Relaxed crystal structures

V6IrSn (Pm-3), relaxed in r2SCAN:
{"group": "Pm-3", "cell": {"a": 4.842}, "sites": [["V", "6f", 0.2383, 0, 0.5], ["Ir", "1a", 0, 0, 0], ["Sn", "1b", 0.5, 0.5, 0.5]]}

Pt6PbSn (Fm-3m), relaxed in r2SCAN:
{"group": "Fm-3m", "cell": {"a": 8.119}, "sites": [["Pt", "24d", 0, 0.25, 0.25], ["Pb", "4a", 0, 0, 0], ["Sn", "4b", 0.5, 0.5, 0.5]]}

Pt6SnBi (I4/mmm), relaxed in r2SCAN:
{"group": "I4/mmm", "cell": {"a": 3.98, "c": 37.784}, "sites": [["Pt", "2a", 0, 0, 0], ["Pt", "2b", 0, 0, 0.5], ["Pt", "8g", 0, 0.5, 0.0524], ["Sn", "4e", 0, 0, 0.1057], ["Pt", "4e", 0, 0, 0.3947], ["Pt", "8g", 0, 0.5, 0.1598], ["Bi", "4e", 0, 0, 0.2899]]}

Pt6PbSn (I4/mmm), relaxed in r2SCAN:
{"group": "I4/mmm", "cell": {"a": 3.976, "c": 37.492}, "sites": [["Pt", "2a", 0, 0, 0], ["Pt", "2b", 0, 0, 0.5], ["Pt", "8g", 0, 0.5, 0.0525], ["Sn", "4e", 0, 0, 0.1083], ["Pt", "4e", 0, 0, 0.3955], ["Pt", "8g", 0, 0.5, 0.1604], ["Pb", "4e", 0, 0, 0.2862]]}

Pt6SnBi (Cmcm), relaxed in r2SCAN:
{"group": "Cmcm", "cell": {"a": 4.04, "b": 34.399, "c": 4.02}, "sites": [["Pt", "4c", 0, 0.972, 0.25], ["Pt", "4c", 0, 0.5293, 0.25], ["Pt", "4c", 0, 0.0857, 0.25], ["Sn", "4c", 0, 0.4142, 0.25], ["Pt", "4c", 0, 0.8567, 0.25], ["Pt", "4c", 0, 0.643, 0.25], ["Bi", "4c", 0, 0.2156, 0.25], ["Pt", "4c", 0, 0.3002, 0.25]]}

Pt6SnBi (Cmcm), relaxed in PBEsol:
{"group": "Cmcm", "cell": {"a": 4.015, "b": 34.246, "c": 3.997}, "sites": [["Pt", "4c", 0, 0.9721, 0.25], ["Pt", "4c", 0, 0.5292, 0.25], ["Pt", "4c", 0, 0.0858, 0.25], ["Sn", "4c", 0, 0.4141, 0.25], ["Pt", "4c", 0, 0.8565, 0.25], ["Pt", "4c", 0, 0.6433, 0.25], ["Bi", "4c", 0, 0.2161, 0.25], ["Pt", "4c", 0, 0.3007, 0.25]]}

Pt6SnBi (I4mm), relaxed in r2SCAN:
{"group": "I4mm", "cell": {"a": 4.023, "c": 53.141}, "sites": [["Bi", "2a", 0, 0, 0], ["Pt", "4b", 0, 0.5, 0.035], ["Pt", "2a", 0, 0, 0.0731], ["Sn", "2a", 0, 0, 0.5729], ["Pt", "4b", 0, 0.5, 0.1105], ["Bi", "2a", 0, 0, 0.1479], ["Pt", "4b", 0, 0.5, 0.1854], ["Pt", "2a", 0, 0, 0.2229], ["Sn", "2a", 0, 0, 0.7229], ["Pt", "4b", 0, 0.5, 0.2597], ["Pt", "2a", 0, 0, 0.2964], ["Pt", "2a", 0, 0, 0.7967], ["Pt", "4b", 0, 0.5, 0.3332], ["Pt", "2a", 0, 0, 0.37], ["Sn", "2a", 0, 0, 0.8707], ["Pt", "4b", 0, 0.5, 0.4082], ["Pt", "2a", 0, 0, 0.9485], ["Bi", "2a", 0, 0, 0.4481]]}

Pt6SnTe (I4mm), relaxed in r2SCAN:
{"group": "I4mm", "cell": {"a": 4.018, "c": 52.452}, "sites": [["Te", "2a", 0, 0, 0], ["Pt", "4b", 0, 0.5, 0.0324], ["Pt", "2a", 0, 0, 0.071], ["Sn", "2a", 0, 0, 0.5723], ["Pt", "4b", 0, 0.5, 0.1104], ["Te", "2a", 0, 0, 0.1464], ["Pt", "4b", 0, 0.5, 0.1818], ["Pt", "2a", 0, 0, 0.2201], ["Sn", "2a", 0, 0, 0.7206], ["Pt", "4b", 0, 0.5, 0.2577], ["Pt", "2a", 0, 0, 0.2951], ["Pt", "2a", 0, 0, 0.7952], ["Pt", "4b", 0, 0.5, 0.3326], ["Pt", "2a", 0, 0, 0.3705], ["Sn", "2a", 0, 0, 0.87], ["Pt", "4b", 0, 0.5, 0.4088], ["Pt", "2a", 0, 0, 0.9518], ["Te", "2a", 0, 0, 0.4447]]}

Pt6SnTe (I4mm), relaxed in r2SCAN:
{"group": "I4mm", "cell": {"a": 3.979, "c": 53.086}, "sites": [["Te", "2a", 0, 0, 0], ["Pt", "4b", 0, 0.5, 0.0321], ["Pt", "2a", 0, 0, 0.0702], ["Pt", "2a", 0, 0, 0.5702], ["Pt", "4b", 0, 0.5, 0.1081], ["Te", "2a", 0, 0, 0.1423], ["Pt", "4b", 0, 0.5, 0.1798], ["Sn", "2a", 0, 0, 0.2181], ["Pt", "2a", 0, 0, 0.7193], ["Pt", "4b", 0, 0.5, 0.2573], ["Sn", "2a", 0, 0, 0.2958], ["Pt", "2a", 0, 0, 0.7958], ["Pt", "4b", 0, 0.5, 0.3342], ["Sn", "2a", 0, 0, 0.3737], ["Pt", "2a", 0, 0, 0.8721], ["Pt", "4b", 0, 0.5, 0.4107], ["Pt", "2a", 0, 0, 0.9488], ["Te", "2a", 0, 0, 0.455]]}

Pt6SnBi (P4mm), relaxed in r2SCAN:
{"group": "P4mm", "cell": {"a": 3.984, "c": 26.962}, "sites": [["Bi", "1a", 0, 0, 0], ["Pt", "2c", 0.5, 0, 0.0691], ["Pt", "1a", 0, 0, 0.1436], ["Pt", "1b", 0.5, 0.5, 0.1435], ["Pt", "2c", 0.5, 0, 0.2176], ["Bi", "1a", 0, 0, 0.292], ["Pt", "2c", 0.5, 0, 0.3669], ["Pt", "1a", 0, 0, 0.4447], ["Sn", "1b", 0.5, 0.5, 0.4397], ["Pt", "2c", 0.5, 0, 0.5186], ["Pt", "1a", 0, 0, 0.5947], ["Sn", "1b", 0.5, 0.5, 0.5932], ["Pt", "2c", 0.5, 0, 0.6697], ["Pt", "1a", 0, 0, 0.745], ["Sn", "1b", 0.5, 0.5, 0.7458], ["Pt", "2c", 0.5, 0, 0.8207], ["Pt", "1a", 0, 0, 0.8939], ["Bi", "1b", 0.5, 0.5, 0.9077]]}

Pt6SnSb (P4mm), relaxed in r2SCAN:
{"group": "P4mm", "cell": {"a": 3.982, "c": 26.303}, "sites": [["Sb", "1a", 0, 0, 0], ["Pt", "2c", 0.5, 0, 0.0639], ["Pt", "1a", 0, 0, 0.141], ["Pt", "1b", 0.5, 0.5, 0.1411], ["Pt", "2c", 0.5, 0, 0.218], ["Sb", "1a", 0, 0, 0.2868], ["Pt", "2c", 0.5, 0, 0.3561], ["Pt", "1a", 0, 0, 0.4367], ["Sn", "1b", 0.5, 0.5, 0.4316], ["Pt", "2c", 0.5, 0, 0.5126], ["Pt", "1a", 0, 0, 0.591], ["Sn", "1b", 0.5, 0.5, 0.5886], ["Pt", "2c", 0.5, 0, 0.668], ["Pt", "1a", 0, 0, 0.7462], ["Sn", "1b", 0.5, 0.5, 0.7439], ["Pt", "2c", 0.5, 0, 0.8237], ["Pt", "1a", 0, 0, 0.9019], ["Sb", "1b", 0.5, 0.5, 0.9003]]}
